Relaxed structures: Pnma PbBr2(001) on Pna21 CdP2(010)

4 cells of PbBr2(001) on 3 of CdP2(010), with [010] along [100]; the film is strained by +4.8% and −3.2% in the plane and −0.9% along its normal. The learned potential PET-MAD placed the film on the substrate, for up to three pairs of terminations. DFT then relaxed up to 6 Å on each side of the interface, with the rest of the substrate held and the rest of the film rigid, and the same atoms of each slab alone.

The interface (64 Br, 42 Cd, 84 P and 32 Pb atoms), relaxed in r2SCAN+rVV10:
222
Lattice="0 9.9192 0 -15.5102 0 0 0 0 51.84" pbc="T T F"
Cd -10.474 1.208 6.504
Cd -5.304 1.208 6.504
Cd -0.134 1.208 6.504
P -12.355 9.587 6.926
P -7.184 9.587 6.926
P -2.015 9.587 6.926
P -13.646 1.167 7.985
P -8.476 1.167 7.985
P -3.306 1.167 7.985
P -11.087 8.567 8.384
P -5.917 8.567 8.384
P -0.747 8.567 8.384
Cd -13.123 3.349 9.151
Cd -7.952 3.349 9.151
Cd -2.782 3.349 9.151
P -14.811 9.915 9.428
P -9.641 9.915 9.428
P -4.471 9.915 9.428
P -14.845 5.179 9.546
P -9.675 5.179 9.546
P -4.505 5.179 9.546
Cd -12.865 8.373 10.257
Cd -7.695 8.373 10.257
Cd -2.525 8.373 10.257
P -11.091 3.811 10.598
P -5.921 3.811 10.598
P -0.75 3.811 10.598
P -13.745 6.155 11.152
P -8.575 6.155 11.152
P -3.405 6.155 11.152
Cd -10.355 1.514 11.406
Cd -5.185 1.514 11.406
Cd -0.015 1.514 11.406
P -12.168 4.927 12.113
P -6.998 4.927 12.113
P -1.828 4.927 12.113
P -12.153 9.857 12.327
P -6.983 9.857 12.327
P -1.813 9.857 12.327
Cd -15.507 6.48 13.012
Cd -10.337 6.48 13.012
Cd -5.167 6.48 13.012
P -13.72 1.186 13.236
P -8.55 1.186 13.236
P -3.38 1.186 13.236
P -11.135 8.733 13.871
P -5.965 8.733 13.871
P -0.795 8.733 13.871
Cd -12.922 3.439 14.094
Cd -7.752 3.439 14.094
Cd -2.582 3.439 14.094
P -14.738 0.062 14.779
P -9.568 0.062 14.779
P -4.398 0.062 14.779
P -14.738 5.022 15.028
P -9.568 5.022 15.028
P -4.398 5.022 15.028
Cd -12.922 8.398 15.713
Cd -7.752 8.398 15.713
Cd -2.582 8.398 15.713
P -11.135 3.774 15.937
P -5.965 3.774 15.937
P -0.795 3.774 15.937
P -13.72 6.145 16.572
P -8.55 6.145 16.572
P -3.38 6.145 16.572
Cd -15.507 1.521 16.796
Cd -10.337 1.521 16.796
Cd -5.167 1.521 16.796
P -12.153 4.897 17.48
P -6.983 4.897 17.48
P -1.813 4.897 17.48
P -12.153 9.857 17.73
P -6.983 9.857 17.73
P -1.813 9.857 17.73
Cd -15.507 6.48 18.414
Cd -10.337 6.48 18.414
Cd -5.167 6.48 18.414
P -13.72 1.186 18.638
P -8.55 1.186 18.638
P -3.38 1.186 18.638
P -11.135 8.733 19.273
P -5.965 8.733 19.273
P -0.795 8.733 19.273
Cd -12.922 3.439 19.497
Cd -7.752 3.439 19.497
Cd -2.582 3.439 19.497
P -14.74 0.049 20.174
P -9.59 0.1 20.207
P -4.41 0.066 20.198
P -14.731 5.029 20.41
P -9.585 5.01 20.434
P -4.414 4.985 20.444
Cd -2.626 8.345 21.069
Cd -12.917 8.415 21.097
Cd -7.779 8.425 21.114
P -0.784 3.762 21.309
P -11.156 3.744 21.376
P -6.028 3.784 21.375
P -13.633 6.111 21.941
P -8.515 6.128 21.966
P -3.378 6.073 21.996
Cd -15.487 1.511 22.144
Cd -5.323 1.508 22.202
Cd -10.241 1.555 22.378
P -1.758 4.827 22.925
P -12.249 4.717 22.997
P -7.124 4.72 23.011
P -12.227 0.02 23.076
P -1.892 9.865 23.061
P -7.124 9.868 23.194
Cd -10.579 6.6 23.39
Cd -0.086 6.762 23.397
Cd -5.337 6.43 23.623
P -13.675 1.479 23.928
P -3.498 1.139 24.04
P -8.546 1.242 24.332
P -11.338 8.696 24.63
P -5.923 8.7 24.59
P -0.803 8.854 24.644
Pb -1.858 3.015 25.161
P -14.989 0.57 25.394
P -9.716 9.841 25.644
P -4.552 0.139 25.674
Br -3.54 5.811 25.829
Cd -7.809 8.254 26.23
Cd -2.708 8.429 26.343
Cd -13.27 8.97 26.281
Br -12.421 2.636 27.716
Br -4.933 2.97 27.655
Br -7.517 6.067 27.696
Br -15.384 5.126 28.396
Br -12.684 7.625 28.44
Br -7.307 0.099 28.458
Pb -10.406 0.503 28.505
Pb -10.757 5.16 28.671
Br -15.336 0.151 28.827
Pb -2.956 4.807 28.767
Br -2.541 7.86 29.064
Br -9.209 2.95 29.774
Pb -6.155 2.351 30.149
Pb -14.299 2.531 30.124
Pb -15.239 7.529 30.199
Br -9.727 7.614 30.169
Br -2.133 2.513 30.282
Pb -6.751 7.691 30.334
Br -12.333 4.941 30.996
Br -4.915 5.236 30.955
Br -12.242 0.615 31.058
Br -4.739 9.905 31.063
Br -1.136 5.358 32.397
Br -1.111 0.014 32.52
Br -8.826 0.234 32.517
Br -8.866 5.18 32.599
Pb -10.813 2.686 33.232
Pb -3.058 2.686 33.232
Pb -10.813 7.646 33.232
Pb -3.058 7.646 33.232
Br -13.977 2.689 33.35
Br -6.222 2.689 33.35
Br -13.977 7.649 33.35
Br -6.222 7.649 33.35
Br -11.756 0.203 34.816
Br -4.001 0.203 34.816
Br -11.756 5.163 34.816
Br -4.001 5.163 34.816
Pb -14.928 0.208 34.929
Pb -7.173 0.208 34.929
Pb -14.928 5.168 34.929
Pb -7.173 5.168 34.929
Br -9.104 2.695 35.644
Br -1.349 2.695 35.644
Br -9.104 7.654 35.644
Br -1.349 7.654 35.644
Br -12.975 2.689 37.254
Br -5.22 2.689 37.254
Br -12.975 7.649 37.254
Br -5.22 7.649 37.254
Pb -11.044 0.197 37.978
Pb -3.289 0.197 37.978
Pb -11.044 5.156 37.978
Pb -3.289 5.156 37.978
Br -7.873 0.207 38.088
Br -0.118 0.207 38.088
Br -7.873 5.167 38.088
Br -0.118 5.167 38.088
Br -10.098 2.684 39.558
Br -2.343 2.684 39.558
Br -10.098 7.644 39.558
Br -2.343 7.644 39.558
Pb -14.688 2.687 39.67
Pb -6.933 2.687 39.67
Pb -14.688 7.646 39.67
Pb -6.933 7.646 39.67
Br -12.747 0.201 40.394
Br -4.992 0.201 40.394
Br -12.747 5.161 40.394
Br -4.992 5.161 40.394
Br -8.791 0.203 41.981
Br -1.036 0.203 41.981
Br -8.791 5.162 41.981
Br -1.036 5.162 41.981
Br -13.826 2.683 42.823
Br -6.071 2.683 42.823
Br -13.826 7.642 42.823
Br -6.071 7.642 42.823
Pb -10.721 2.689 42.947
Pb -2.966 2.689 42.947
Pb -10.721 7.649 42.947
Pb -2.966 7.649 42.947
Pb -14.847 0.204 44.258
Pb -7.092 0.204 44.258
Pb -14.847 5.163 44.258
Pb -7.092 5.163 44.258
Br -11.639 0.203 44.481
Br -3.884 0.203 44.481
Br -11.639 5.163 44.481
Br -3.884 5.163 44.481
Br -8.808 2.683 45.222
Br -1.053 2.683 45.222
Br -8.808 7.643 45.222
Br -1.053 7.643 45.222

The strained slab of Pnma PbBr2(001) alone (64 Br and 32 Pb atoms), relaxed in r2SCAN+rVV10:
96
Lattice="0 9.9192 0 -15.5102 0 0 0 0 30.72" pbc="T T F"
Br -12.535 2.701 6.596
Br -4.78 2.7 6.597
Br -12.534 7.658 6.6
Br -4.779 7.66 6.599
Br -15.373 0.219 7.332
Br -7.617 0.219 7.33
Br -15.373 5.177 7.333
Br -7.617 5.179 7.331
Pb -10.812 0.215 7.562
Pb -3.06 0.218 7.56
Pb -10.814 5.173 7.56
Pb -3.056 5.176 7.561
Pb -14.447 2.697 8.868
Pb -6.691 2.705 8.868
Pb -14.448 7.659 8.869
Pb -6.691 7.663 8.869
Br -9.796 2.698 8.995
Br -2.041 2.698 8.994
Br -9.797 7.656 8.993
Br -2.043 7.658 8.994
Br -12.527 0.214 9.831
Br -4.771 0.216 9.829
Br -12.528 5.177 9.83
Br -4.77 5.177 9.829
Br -8.778 0.22 11.446
Br -1.022 0.221 11.445
Br -8.778 5.18 11.445
Br -1.022 5.18 11.445
Pb -10.694 2.698 12.134
Pb -2.939 2.698 12.134
Pb -10.694 7.658 12.134
Pb -2.939 7.658 12.134
Br -13.858 2.701 12.252
Br -6.103 2.701 12.252
Br -13.858 7.661 12.252
Br -6.103 7.661 12.252
Br -11.637 0.215 13.719
Br -3.882 0.215 13.719
Br -11.637 5.175 13.719
Br -3.882 5.175 13.719
Pb -14.809 0.22 13.831
Pb -7.054 0.22 13.831
Pb -14.809 5.18 13.831
Pb -7.054 5.18 13.831
Br -8.985 2.707 14.546
Br -1.23 2.707 14.546
Br -8.985 7.667 14.546
Br -1.23 7.667 14.546
Br -12.856 2.701 16.157
Br -5.101 2.701 16.157
Br -12.856 7.661 16.157
Br -5.101 7.661 16.157
Pb -10.925 0.209 16.881
Pb -3.17 0.209 16.881
Pb -10.925 5.169 16.881
Pb -3.17 5.169 16.881
Br -7.754 0.22 16.99
Br 0.001 0.22 16.99
Br -7.754 5.179 16.99
Br 0.001 5.179 16.99
Br -9.979 2.696 18.46
Br -2.224 2.696 18.46
Br -9.979 7.656 18.46
Br -2.224 7.656 18.46
Pb -14.569 2.699 18.572
Pb -6.814 2.699 18.572
Pb -14.569 7.659 18.572
Pb -6.814 7.659 18.572
Br -12.628 0.214 19.296
Br -4.873 0.214 19.296
Br -12.628 5.173 19.296
Br -4.873 5.173 19.296
Br -8.672 0.215 20.884
Br -0.917 0.215 20.884
Br -8.672 5.175 20.884
Br -0.917 5.175 20.884
Br -13.707 2.695 21.725
Br -5.952 2.695 21.725
Br -13.707 7.655 21.725
Br -5.952 7.655 21.725
Pb -10.602 2.702 21.85
Pb -2.847 2.702 21.85
Pb -10.602 7.662 21.85
Pb -2.847 7.662 21.85
Pb -14.728 0.216 23.16
Pb -6.973 0.216 23.16
Pb -14.728 5.176 23.16
Pb -6.973 5.176 23.16
Br -11.52 0.215 23.383
Br -3.765 0.215 23.383
Br -11.52 5.175 23.383
Br -3.765 5.175 23.383
Br -8.689 2.696 24.124
Br -0.934 2.696 24.124
Br -8.689 7.655 24.124
Br -0.934 7.655 24.124
